Relaxed structures from a DFT study of Ti at the (11-24)[1-100] symmetric tilt grain boundary in hcp Ru

They can include metastable forms and reference structures, such as a clean host or a free molecule. Learned potentials proposed many of the starting structures, and made any amorphous part.

A slab (Ru119Ti, net moment 5.8 μB), relaxed in r2SCAN with the first 20 atoms held:
120
Lattice="4.6836 -6.8859 0 4.6836 6.8859 0 0 0 37.31" pbc="T T F"
Ru 4.282 -0.715 16.455
Ru 2.748 2.728 16.455
Ru 7.431 2.728 16.455
Ru 4.282 6.171 16.455
Ru 5.079 -5.176 17.073
Ru 1.951 -1.733 17.073
Ru 6.635 -1.733 17.073
Ru 5.079 1.71 17.073
Ru 4.288 -2.728 18.237
Ru 2.741 0.715 18.237
Ru 7.425 0.715 18.237
Ru 4.289 4.158 18.237
Ru 5.077 -5.18 19.399
Ru 1.953 -1.737 19.399
Ru 6.638 -1.737 19.399
Ru 5.076 1.706 19.399
Ru 4.279 -0.718 20.015
Ru 2.751 2.725 20.015
Ru 7.434 2.725 20.015
Ru 4.279 6.168 20.015
Ru 4.318 -1.695 6.486
Ru 7.348 1.594 6.508
Ru 2.758 1.652 6.502
Ru 4.277 5.26 6.486
Ru 5.08 -6.17 7.203
Ru 6.635 -2.819 7.243
Ru 5.073 0.721 7.22
Ru 1.977 -2.784 7.274
Ti 7.435 -0.446 7.928
Ru 4.286 -3.832 7.977
Ru 2.725 -0.382 8.004
Ru 4.307 3.105 7.972
Ru 5.066 -1.454 8.847
Ru 1.95 1.991 8.865
Ru 6.63 2.024 8.898
Ru 5.111 5.429 8.866
Ru 4.301 -5.95 9.698
Ru 2.742 -2.512 9.704
Ru 7.429 -2.526 9.693
Ru 4.304 0.929 9.698
Ru 5.072 -3.561 10.536
Ru 1.957 -0.139 10.544
Ru 6.643 -0.127 10.55
Ru 5.067 3.318 10.536
Ru 4.298 -1.189 11.36
Ru 2.733 2.244 11.366
Ru 7.424 2.232 11.361
Ru 4.289 5.703 11.359
Ru 5.087 -5.69 12.221
Ru 1.945 -2.252 12.218
Ru 6.63 -2.249 12.211
Ru 5.083 1.201 12.224
Ru 4.302 -3.313 13.045
Ru 4.304 3.568 13.043
Ru 2.731 0.13 13.054
Ru 7.413 0.127 13.057
Ru 5.074 -0.923 13.898
Ru 1.956 2.516 13.899
Ru 6.641 2.514 13.896
Ru 5.076 5.959 13.898
Ru 4.26 -5.434 14.671
Ru 2.772 -1.996 14.672
Ru 7.456 -1.99 14.677
Ru 4.257 1.458 14.68
Ru 5.049 -3.055 15.614
Ru 1.984 0.388 15.615
Ru 6.666 0.385 15.614
Ru 5.047 3.832 15.614
Ru 5.046 -3.054 20.855
Ru 1.984 0.388 20.855
Ru 6.667 0.388 20.855
Ru 5.046 3.832 20.855
Ru 4.259 -5.437 21.796
Ru 2.771 -1.994 21.796
Ru 7.455 -1.994 21.796
Ru 4.259 1.449 21.796
Ru 5.075 -0.932 22.577
Ru 1.956 2.511 22.577
Ru 6.64 2.511 22.577
Ru 5.075 5.954 22.577
Ru 4.304 -3.317 23.426
Ru 2.726 0.126 23.427
Ru 7.41 0.126 23.426
Ru 4.304 3.569 23.426
Ru 5.084 -5.683 24.243
Ru 1.946 -2.24 24.243
Ru 6.63 -2.24 24.243
Ru 5.084 1.203 24.243
Ru 4.295 -1.198 25.111
Ru 2.736 2.245 25.111
Ru 7.42 2.245 25.111
Ru 4.295 5.688 25.111
Ru 5.078 -3.579 25.938
Ru 1.953 -0.136 25.938
Ru 6.636 -0.136 25.938
Ru 5.077 3.307 25.938
Ru 4.3 -5.955 26.77
Ru 2.729 -2.512 26.77
Ru 7.413 -2.512 26.77
Ru 4.3 0.931 26.77
Ru 5.08 -1.442 27.603
Ru 1.95 2.001 27.603
Ru 6.634 2.001 27.603
Ru 5.08 5.444 27.603
Ru 4.288 -3.831 28.452
Ru 2.743 -0.389 28.452
Ru 7.426 -0.389 28.452
Ru 4.288 3.055 28.451
Ru 5.058 -6.191 29.32
Ru 1.971 -2.748 29.319
Ru 6.655 -2.748 29.319
Ru 5.058 0.694 29.32
Ru 4.313 -1.701 30.047
Ru 2.717 1.741 30.047
Ru 7.4 1.741 30.047
Ru 4.313 5.185 30.047
Ru 5.083 -4.108 30.817
Ru 1.948 -0.664 30.817
Ru 6.632 -0.664 30.817
Ru 5.083 2.778 30.817

A slab (Ru119Ti, net moment 3.6 μB), relaxed in r2SCAN with the first 20 atoms held:
120
Lattice="4.6836 -6.8859 0 4.6836 6.8859 0 0 0 37.31" pbc="T T F"
Ru 4.282 -0.715 16.455
Ru 2.748 2.728 16.455
Ru 7.431 2.728 16.455
Ru 4.282 6.171 16.455
Ru 5.079 -5.176 17.073
Ru 1.951 -1.733 17.073
Ru 6.635 -1.733 17.073
Ru 5.079 1.71 17.073
Ru 4.288 -2.728 18.237
Ru 2.741 0.715 18.237
Ru 7.425 0.715 18.237
Ru 4.289 4.158 18.237
Ru 5.077 -5.18 19.399
Ru 1.953 -1.737 19.399
Ru 6.638 -1.737 19.399
Ru 5.076 1.706 19.399
Ru 4.279 -0.718 20.015
Ru 2.751 2.725 20.015
Ru 7.434 2.725 20.015
Ru 4.279 6.168 20.015
Ti 6.537 -0.609 5.714
Ru 7.445 1.745 6.444
Ru 4.275 -1.752 6.471
Ru 2.739 1.731 6.482
Ru 4.318 5.207 6.46
Ru 6.656 -2.742 7.223
Ru 5.036 0.672 7.215
Ru 5.061 -6.206 7.262
Ru 1.954 -2.782 7.259
Ru 4.342 -3.797 8
Ru 2.711 -0.374 7.973
Ru 7.419 -0.374 8.02
Ru 4.319 3.1 7.965
Ru 5.087 -1.444 8.837
Ru 6.63 1.993 8.846
Ru 1.95 1.995 8.867
Ru 5.082 5.457 8.87
Ru 4.304 -5.932 9.712
Ru 2.741 -2.517 9.692
Ru 7.417 -2.503 9.708
Ru 4.292 0.935 9.718
Ru 5.079 -3.572 10.539
Ru 1.96 -0.133 10.532
Ru 5.07 3.312 10.523
Ru 6.628 -0.128 10.556
Ru 4.298 -1.191 11.355
Ru 2.734 2.251 11.368
Ru 7.415 2.251 11.365
Ru 4.297 5.696 11.363
Ru 5.09 -5.692 12.219
Ru 1.942 -2.253 12.206
Ru 6.627 -2.247 12.218
Ru 5.087 1.203 12.221
Ru 4.303 -3.309 13.049
Ru 2.727 0.128 13.05
Ru 4.302 3.575 13.049
Ru 7.413 0.134 13.06
Ru 5.073 -0.924 13.897
Ru 1.956 2.52 13.897
Ru 6.638 2.517 13.894
Ru 5.077 5.961 13.892
Ru 4.262 -5.428 14.678
Ru 2.771 -1.987 14.675
Ru 7.455 -1.985 14.677
Ru 4.258 1.457 14.678
Ru 5.048 -3.055 15.611
Ru 1.982 0.389 15.616
Ru 6.666 0.385 15.61
Ru 5.047 3.83 15.612
Ru 5.047 -3.056 20.857
Ru 1.984 0.386 20.859
Ru 6.667 0.388 20.855
Ru 5.046 3.831 20.856
Ru 4.258 -5.437 21.796
Ru 2.772 -1.99 21.793
Ru 7.455 -1.992 21.796
Ru 4.262 1.45 21.798
Ru 5.075 -0.931 22.579
Ru 1.956 2.513 22.578
Ru 6.639 2.514 22.575
Ru 5.076 5.956 22.573
Ru 4.303 -3.316 23.422
Ru 2.728 0.13 23.426
Ru 7.408 0.127 23.427
Ru 4.303 3.569 23.424
Ru 5.083 -5.682 24.245
Ru 1.946 -2.244 24.245
Ru 6.628 -2.237 24.247
Ru 5.085 1.195 24.252
Ru 4.298 -1.2 25.114
Ru 2.733 2.25 25.113
Ru 7.421 2.248 25.107
Ru 4.292 5.69 25.105
Ru 5.077 -3.588 25.937
Ru 1.953 -0.127 25.932
Ru 5.08 3.304 25.926
Ru 6.638 -0.132 25.95
Ru 4.291 -5.963 26.77
Ru 2.722 -2.502 26.768
Ru 7.417 -2.506 26.777
Ru 4.304 0.926 26.768
Ru 5.085 -1.443 27.614
Ru 1.951 2.021 27.621
Ru 6.633 1.992 27.606
Ru 5.086 5.436 27.589
Ru 4.276 -3.847 28.431
Ru 2.741 -0.371 28.442
Ru 4.289 3.048 28.433
Ru 7.39 -0.37 28.515
Ru 5.048 -6.193 29.303
Ru 1.96 -2.73 29.321
Ru 6.661 -2.748 29.299
Ru 5.084 0.689 29.274
Ru 4.271 -1.761 30.032
Ru 7.382 1.796 30.036
Ru 4.35 5.172 29.98
Ru 2.738 1.762 30.082
Ru 5.101 -4.11 30.782
Ru 1.962 -0.636 30.807
Ru 5.077 2.751 30.788
